Relaxed structures: Pm-3m YMg(110) on P63/mmc Ti2AlC(0001)

4 cells of YMg(110) on 10 of Ti2AlC(0001), with [1-10] along [1-100]; the film is strained by +0.3% and −1.7% in the plane and +0.0% along its normal. The learned potential PET-MAD placed the film on the substrate, for up to three pairs of terminations. DFT then relaxed up to 6 Å on each side of the interface, with the rest of the substrate held and the rest of the film rigid, and the same atoms of each slab alone.

The interface (20 Al, 20 C, 20 Mg, 40 Ti and 20 Y atoms), relaxed in r2SCAN+rVV10:
120
Lattice="0 5.2862 0 -15.26 0 0 0 0 38.4" pbc="T T F"
Al -15.254 1.76 6.811
Al -12.202 1.76 6.811
Al -9.15 1.76 6.811
Al -6.098 1.76 6.811
Al -3.046 1.76 6.811
Al -13.728 4.403 6.811
Al -10.676 4.403 6.811
Al -7.624 4.403 6.811
Al -4.572 4.403 6.811
Al -1.52 4.403 6.811
Ti -13.733 0.881 9.044
Ti -10.681 0.881 9.044
Ti -7.629 0.881 9.044
Ti -4.577 0.881 9.044
Ti -1.525 0.881 9.044
Ti -12.207 3.524 9.044
Ti -9.155 3.524 9.044
Ti -6.103 3.524 9.044
Ti -3.051 3.524 9.044
Ti 0.001 3.524 9.044
C -13.733 2.642 10.207
C -10.681 2.642 10.207
C -7.629 2.642 10.207
C -4.577 2.642 10.207
C -1.525 2.642 10.207
C -12.207 5.285 10.207
C -9.155 5.285 10.207
C -6.103 5.285 10.207
C -3.051 5.285 10.207
C 0.001 5.285 10.207
Ti -12.207 1.762 11.353
Ti -9.155 1.762 11.353
Ti -6.103 1.762 11.353
Ti -3.051 1.762 11.353
Ti 0.001 1.762 11.353
Ti -13.733 4.405 11.353
Ti -10.681 4.405 11.353
Ti -7.629 4.405 11.353
Ti -4.577 4.405 11.353
Ti -1.525 4.405 11.353
Al -13.734 0.881 13.602
Al -10.682 0.881 13.602
Al -7.63 0.881 13.602
Al -4.578 0.881 13.602
Al -1.526 0.881 13.602
Al -12.208 3.524 13.602
Al -9.156 3.524 13.602
Al -6.104 3.524 13.602
Al -3.052 3.524 13.602
Al 0 3.524 13.602
Ti -15.258 1.741 15.866
Ti -12.208 1.723 15.87
Ti -9.157 1.744 15.866
Ti -6.104 1.775 15.863
Ti -3.051 1.774 15.863
Ti -13.733 4.376 15.877
Ti -10.682 4.377 15.877
Ti -7.628 4.411 15.879
Ti -4.578 4.432 15.882
Ti -1.527 4.408 15.878
C -6.101 0.025 17.041
C -3.054 0.023 17.041
C -13.735 2.604 17.008
C -10.679 2.606 17.008
C -7.625 2.648 17.01
C -1.529 2.645 17.01
C -4.578 2.673 17.011
C -12.207 5.24 17.045
C -9.15 5.268 17.04
C -0.004 5.265 17.041
Ti -13.735 0.84 18.155
Ti -10.68 0.843 18.154
Ti -7.628 0.912 18.16
Ti -1.528 0.907 18.158
Ti -4.578 0.955 18.169
Ti -12.207 3.432 18.151
Ti -9.15 3.478 18.151
Ti -6.1 3.543 18.161
Ti -3.056 3.541 18.16
Ti -0.004 3.473 18.151
Mg -4.552 4.742 20.811
Mg -12.18 4.816 20.817
Mg -8.349 4.774 20.812
Mg -0.751 4.777 20.812
Y -14.083 2.148 20.999
Y -10.279 2.147 20.998
Y -6.465 2.126 20.998
Y -2.636 2.127 20.996
Mg -12.181 2.111 23.65
Mg -4.55 2.118 23.647
Y -14.086 4.756 23.617
Y -10.275 4.757 23.616
Y -6.459 4.764 23.613
Y -2.643 4.763 23.612
Mg -8.368 2.115 23.651
Mg -0.734 2.114 23.651
Y -14.088 2.113 26.302
Y -10.273 2.113 26.302
Y -6.458 2.113 26.302
Y -2.643 2.113 26.302
Mg -12.18 4.756 26.302
Mg -8.365 4.756 26.302
Mg -4.55 4.756 26.302
Mg -0.735 4.756 26.302
Mg -12.181 2.111 28.933
Mg -8.366 2.111 28.933
Mg -4.551 2.111 28.933
Mg -0.736 2.111 28.933
Y -14.092 4.753 29.011
Y -10.277 4.753 29.011
Y -6.462 4.753 29.011
Y -2.647 4.753 29.011
Y -14.089 2.102 31.533
Y -10.274 2.102 31.533
Y -6.459 2.102 31.533
Y -2.644 2.102 31.533
Mg -12.182 4.746 31.67
Mg -8.367 4.746 31.67
Mg -4.552 4.746 31.67
Mg -0.737 4.746 31.67

The strained slab of Pm-3m YMg(110) alone (20 Mg and 20 Y atoms), relaxed in r2SCAN+rVV10:
40
Lattice="0 5.2862 0 -15.26 0 0 0 0 24" pbc="T T F"
Mg -12.178 4.677 6.602
Mg -8.364 4.678 6.607
Mg -4.545 4.681 6.607
Mg -0.737 4.678 6.607
Y -14.083 2.032 6.774
Y -10.272 2.034 6.768
Y -6.453 2.035 6.765
Y -2.641 2.034 6.767
Y -14.088 4.679 9.277
Y -10.274 4.679 9.279
Y -6.457 4.678 9.28
Y -2.645 4.681 9.283
Mg -12.176 2.037 9.372
Mg -8.362 2.035 9.365
Mg -4.548 2.038 9.368
Mg -0.735 2.038 9.37
Y -14.085 2.043 12.005
Y -10.27 2.043 12.005
Y -6.455 2.043 12.005
Y -2.64 2.043 12.005
Mg -12.177 4.686 12.005
Mg -8.362 4.686 12.005
Mg -4.547 4.686 12.005
Mg -0.732 4.686 12.005
Mg -12.178 2.041 14.636
Mg -8.363 2.041 14.636
Mg -4.548 2.041 14.636
Mg -0.733 2.041 14.636
Y -14.089 4.683 14.714
Y -10.274 4.683 14.714
Y -6.459 4.683 14.714
Y -2.644 4.683 14.714
Y -14.086 2.031 17.236
Y -10.271 2.031 17.236
Y -6.456 2.031 17.236
Y -2.641 2.031 17.236
Mg -12.179 4.675 17.373
Mg -8.364 4.675 17.373
Mg -4.549 4.675 17.373
Mg -0.734 4.675 17.373

The interface (20 Al, 20 C, 20 Mg, 40 Ti and 20 Y atoms), relaxed in r2SCAN+rVV10:
120
Lattice="0 5.2862 0 -15.26 0 0 0 0 38.4" pbc="T T F"
Ti -12.207 1.76 6.92
Ti -9.155 1.76 6.92
Ti -6.103 1.76 6.92
Ti -3.051 1.76 6.92
Ti 0.001 1.76 6.92
Ti -13.733 4.403 6.92
Ti -10.681 4.403 6.92
Ti -7.629 4.403 6.92
Ti -4.577 4.403 6.92
Ti -1.525 4.403 6.92
C -13.732 2.64 8.071
C -10.68 2.64 8.071
C -7.628 2.64 8.071
C -4.576 2.64 8.071
C -1.524 2.64 8.071
C -15.258 5.283 8.071
C -12.206 5.283 8.071
C -9.154 5.283 8.071
C -6.102 5.283 8.071
C -3.05 5.283 8.071
Ti -13.731 0.878 9.219
Ti -10.679 0.878 9.219
Ti -7.627 0.878 9.219
Ti -4.575 0.878 9.219
Ti -1.523 0.878 9.219
Ti -15.257 3.522 9.219
Ti -12.205 3.522 9.219
Ti -9.153 3.522 9.219
Ti -6.101 3.522 9.219
Ti -3.049 3.522 9.219
Al -12.208 1.762 11.477
Al -9.156 1.762 11.477
Al -6.104 1.762 11.477
Al -3.052 1.762 11.477
Al 0 1.762 11.477
Al -13.734 4.405 11.477
Al -10.682 4.405 11.477
Al -7.63 4.405 11.477
Al -4.578 4.405 11.477
Al -1.526 4.405 11.477
Ti -4.577 0.852 13.747
Ti -1.531 0.851 13.745
Ti -6.101 3.519 13.745
Ti -0.007 3.517 13.743
Ti -13.734 0.885 13.751
Ti -10.684 0.908 13.77
Ti -7.634 0.886 13.753
Ti -3.054 3.486 13.751
Ti -12.206 3.56 13.762
Ti -9.162 3.562 13.763
C -12.211 0.03 14.917
C -9.158 0.031 14.919
C -4.571 2.607 14.892
C -1.537 2.605 14.891
C -13.735 2.665 14.884
C -10.684 2.695 14.913
C -7.634 2.668 14.886
C -3.054 5.232 14.906
C -6.093 5.272 14.889
C -0.016 5.269 14.887
Ti -3.053 1.672 16.042
Ti -15.253 1.759 16.008
Ti -12.214 1.82 16.037
Ti -9.156 1.823 16.038
Ti -6.116 1.764 16.009
Ti -4.571 4.353 16.049
Ti -1.537 4.351 16.047
Ti -13.763 4.427 16.061
Ti -7.607 4.431 16.065
Ti -10.686 4.458 16.109
Al -4.993 0.734 18.289
Al -1.135 0.733 18.288
Al -13.591 0.983 18.271
Al -7.779 1.004 18.276
Al -6.092 3.41 18.298
Al -0.018 3.394 18.298
Al -10.686 1.225 18.363
Al -12.319 3.731 18.376
Al -9.061 3.745 18.382
Al -3.07 2.819 18.472
Y -3.074 5.019 20.497
Mg -12.555 2.155 20.718
Mg -8.862 2.151 20.72
Mg -5.024 2.271 20.759
Mg -1.136 2.277 20.76
Y -14.478 4.859 20.842
Y -6.938 4.851 20.847
Y -10.709 4.757 20.886
Mg -4.942 4.876 23.414
Mg -1.221 4.877 23.413
Y -14.507 2.225 23.494
Y -10.713 2.206 23.506
Y -6.916 2.223 23.495
Y -3.082 2.24 23.452
Mg -12.609 4.861 23.528
Mg -8.815 4.86 23.529
Mg -12.619 2.215 26.146
Mg -8.804 2.215 26.146
Mg -4.989 2.215 26.146
Mg -1.174 2.215 26.146
Y -14.527 4.858 26.146
Y -10.712 4.858 26.146
Y -6.897 4.858 26.146
Y -3.082 4.858 26.146
Mg -12.62 4.856 28.777
Mg -8.805 4.856 28.777
Mg -4.989 4.856 28.777
Mg -1.175 4.856 28.777
Y -14.531 2.212 28.855
Y -10.716 2.212 28.855
Y -6.901 2.212 28.855
Y -3.086 2.212 28.855
Y -14.528 4.847 31.377
Y -10.713 4.847 31.377
Y -6.898 4.847 31.377
Y -3.083 4.847 31.377
Mg -12.621 2.205 31.514
Mg -8.806 2.205 31.514
Mg -4.991 2.205 31.514
Mg -1.176 2.205 31.514
